Relaxed surfaces of La3Ti20N30 (P2/m)

Miller indices refer to the conventional cell with roughly a = 5.2 Å, b = 15.0 Å, c = 8.4 Å, beta = 90.0°. A slab's termination, or an adsorbate's site, needn't be the most stable one. Unless it was free, the lattice is the bulk crystal's, which may come from another functional.

A (10-1) slab (9 La, 90 N and 60 Ti atoms), relaxed in r2SCAN with the first 53 atoms held:
159
Lattice="9.9077 0 0 0 15.0131 0 0 0 27.2736" pbc="T T F"
N 6.222 3.038 12.236
N 6.226 5.958 12.233
N 6.226 9.055 12.233
N 6.222 11.975 12.236
N 6.261 0 12.287
N 9.081 0 12.525
Ti 7.494 1.517 12.481
N 9.081 2.989 12.525
Ti 0.753 4.505 12.548
Ti 7.502 4.505 12.502
La 4.127 4.599 12.525
N 9.081 5.984 12.525
Ti 0.864 7.507 12.502
Ti 7.391 7.507 12.547
N 9.081 9.029 12.525
La 4.127 10.414 12.525
Ti 0.753 10.508 12.548
Ti 7.502 10.508 12.502
N 9.081 12.024 12.525
Ti 7.494 13.496 12.481
Ti 0.76 1.517 12.568
Ti 0.76 13.496 12.568
N 1.994 0 12.763
N 2.032 3.038 12.813
N 2.029 5.958 12.817
N 2.029 9.055 12.817
N 2.032 11.975 12.813
N 7.597 1.456 14.437
N 7.68 7.507 14.422
N 7.597 13.557 14.437
N 7.64 4.494 14.491
N 7.64 10.519 14.491
Ti 8.898 6.031 14.648
Ti 8.898 8.982 14.648
La 5.503 0 14.731
Ti 8.877 0 14.706
N 0.549 1.494 14.731
Ti 8.86 2.997 14.698
N 0.549 4.477 14.731
N 0.549 7.507 14.731
N 0.549 10.537 14.731
Ti 8.86 12.016 14.698
N 0.549 13.52 14.731
Ti 2.129 0 14.757
Ti 2.146 2.997 14.764
Ti 2.108 6.031 14.814
Ti 2.108 8.982 14.814
Ti 2.146 12.016 14.764
N 3.409 1.456 15.026
N 3.367 4.494 14.971
N 3.326 7.507 15.041
N 3.367 10.519 14.971
N 3.409 13.557 15.026
N 3.517 3.091 7.84
N 3.484 5.923 7.84
N 3.484 9.09 7.84
N 3.517 11.922 7.84
N 3.583 0 7.938
N 6.357 0 8.123
Ti 4.659 1.545 8.091
Ti 4.659 13.468 8.091
N 6.337 3.007 8.171
La 1.56 4.533 8.167
Ti 4.725 4.511 8.153
N 6.338 6.011 8.181
Ti 4.504 7.507 8.187
N 6.338 9.002 8.181
La 1.56 10.48 8.167
Ti 4.725 10.502 8.153
N 6.337 12.006 8.171
N 9.042 0 8.429
Ti 7.774 1.473 8.356
N 9.128 3.032 8.395
Ti 7.776 4.497 8.397
N 9.12 5.978 8.391
Ti 7.794 7.507 8.353
N 9.12 9.035 8.391
Ti 7.776 10.516 8.397
N 9.128 11.981 8.395
Ti 7.774 13.54 8.356
N 4.783 1.466 10.038
N 4.783 13.547 10.038
N 4.827 4.497 10.133
N 4.817 7.507 10.07
N 4.827 10.516 10.133
La 2.666 0 10.153
Ti 6.026 0 10.335
Ti 9.273 0 10.327
N 7.664 1.495 10.298
Ti 6.025 2.978 10.296
Ti 9.352 2.986 10.308
N 7.701 4.483 10.305
Ti 6.038 6.045 10.26
Ti 9.327 6.025 10.343
N 7.678 7.507 10.282
Ti 6.038 8.968 10.26
Ti 9.327 8.988 10.343
N 7.701 10.53 10.305
Ti 6.025 12.035 10.296
Ti 9.352 12.027 10.308
N 7.664 13.518 10.298
N 0.656 4.495 10.535
N 0.656 10.518 10.535
N 0.643 1.464 10.612
N 0.601 7.507 10.624
N 0.643 13.549 10.612
N 8.99 3.036 16.676
N 8.999 5.962 16.675
N 8.999 9.051 16.675
N 8.99 11.977 16.676
N 8.988 0 16.757
Ti 0.283 1.516 16.922
Ti 3.593 1.53 16.939
Ti 0.343 4.502 16.903
Ti 3.571 4.484 16.885
Ti 3.662 7.507 16.875
Ti 0.343 10.511 16.903
Ti 3.571 10.529 16.885
Ti 0.283 13.497 16.922
Ti 3.593 13.483 16.939
N 1.944 0 16.958
N 1.983 2.997 16.973
N 1.978 6.004 16.979
Ti 0.223 7.507 16.985
N 1.978 9.009 16.979
N 1.983 12.016 16.973
N 4.803 0 17.114
La 6.939 4.572 17.06
La 6.939 10.441 17.06
N 4.846 3.021 17.199
N 4.846 11.992 17.199
N 4.794 5.955 17.337
N 4.794 9.058 17.337
N 0.603 4.477 18.849
N 0.603 10.536 18.849
Ti 1.879 0 18.859
N 0.529 1.462 18.872
Ti 1.831 2.983 18.909
Ti 1.768 5.955 18.915
N 0.617 7.507 18.861
Ti 1.768 9.058 18.915
Ti 1.831 12.03 18.909
N 0.529 13.551 18.872
Ti 4.923 0 19.065
La 8.118 0 19.135
N 3.336 1.488 19.097
Ti 4.998 2.867 19.137
Ti 4.998 12.146 19.137
N 3.336 13.525 19.097
N 3.281 4.438 19.202
N 3.281 10.575 19.202
Ti 4.721 5.696 19.275
Ti 4.721 9.317 19.275
N 6.167 1.401 19.393
N 6.062 4.465 19.351
N 6.062 10.548 19.351
N 6.167 13.612 19.393
N 3.297 7.507 19.476
N 4.457 7.507 20.141

A (001) slab (6 La, 60 N and 40 Ti atoms), relaxed in r2SCAN with the first 43 atoms held:
106
Lattice="5.2004 0 0 0 15.0131 0 0 0 32.4545" pbc="T T F"
Ti 0.898 1.517 13.347
Ti 3.516 6.031 13.302
Ti 3.516 8.982 13.302
Ti 0.898 13.496 13.347
Ti 3.479 0 13.35
Ti 3.494 2.997 13.361
Ti 0.876 4.505 13.352
Ti 0.876 10.508 13.352
Ti 3.494 12.016 13.361
Ti 0.896 7.507 13.47
N 4.353 7.507 14.216
N 1.715 0 14.291
N 4.384 1.456 14.295
N 1.779 3.038 14.297
N 4.315 4.494 14.287
N 1.779 5.958 14.292
N 1.779 9.055 14.292
N 4.315 10.519 14.287
N 1.779 11.975 14.297
N 4.384 13.557 14.295
La 0.042 0 16.227
La 2.642 4.599 16.227
La 2.642 10.414 16.227
N 3.569 0 18.164
N 0.9 1.456 18.16
N 3.506 3.038 18.158
N 0.969 4.494 18.167
N 3.505 5.958 18.163
N 0.931 7.507 18.238
N 3.505 9.055 18.163
N 0.969 10.519 18.167
N 3.506 11.975 18.158
N 0.9 13.557 18.16
Ti 4.388 7.507 18.984
Ti 1.805 0 19.104
Ti 4.386 1.517 19.107
Ti 1.79 2.997 19.093
Ti 4.408 4.505 19.103
Ti 4.408 10.508 19.103
Ti 1.79 12.016 19.093
Ti 4.386 13.496 19.107
Ti 1.768 6.031 19.152
Ti 1.768 8.982 19.152
La 2.579 4.637 8.175
La 5.188 14.909 8.171
N 3.542 0.039 9.698
N 0.833 1.42 9.678
N 3.434 3.092 9.673
N 0.941 4.471 9.698
N 3.463 5.932 9.717
N 0.862 13.599 9.707
N 0.892 7.467 9.8
N 3.487 8.998 9.776
N 0.885 10.527 9.771
N 3.496 12.063 9.786
Ti 4.366 7.564 10.605
Ti 1.742 9.05 10.619
Ti 4.342 10.485 10.606
Ti 1.771 11.955 10.607
Ti 1.78 3.015 10.746
Ti 4.392 4.515 10.743
Ti 1.799 15 10.745
Ti 4.381 1.492 10.756
Ti 1.718 6.129 10.817
Ti 4.331 13.402 10.795
N 0.037 0.058 12.012
N 2.633 1.503 11.979
N 0.032 2.996 11.979
N 2.637 4.44 12.005
N 0.031 5.954 12.005
N 2.616 7.469 12.014
N 5.199 9.011 12.007
N 2.587 10.543 11.98
N 0.013 12.066 12.017
N 2.628 13.561 12.002
N 2.674 1.48 20.382
N 0.071 2.993 20.375
N 2.675 4.504 20.41
N 0.067 6.021 20.398
N 2.661 7.536 20.415
N 0.048 9.045 20.418
N 2.631 10.523 20.398
N 0.052 11.987 20.419
N 2.667 13.477 20.408
N 0.08 14.976 20.417
Ti 3.571 8.924 21.649
Ti 0.906 10.512 21.694
Ti 3.56 12.08 21.674
Ti 3.544 0.013 21.813
Ti 0.934 1.491 21.793
Ti 3.536 2.999 21.791
Ti 0.942 4.495 21.797
Ti 3.541 5.977 21.802
Ti 0.938 7.472 21.846
Ti 0.933 13.544 21.838
N 4.404 1.493 22.616
N 1.8 2.994 22.602
N 4.404 4.502 22.614
N 1.799 6.02 22.635
N 4.398 7.542 22.624
N 4.398 13.471 22.637
N 1.801 14.99 22.636
N 1.836 9.096 22.728
N 4.348 10.508 22.714
N 1.838 11.913 22.738
La 2.723 10.489 24.265
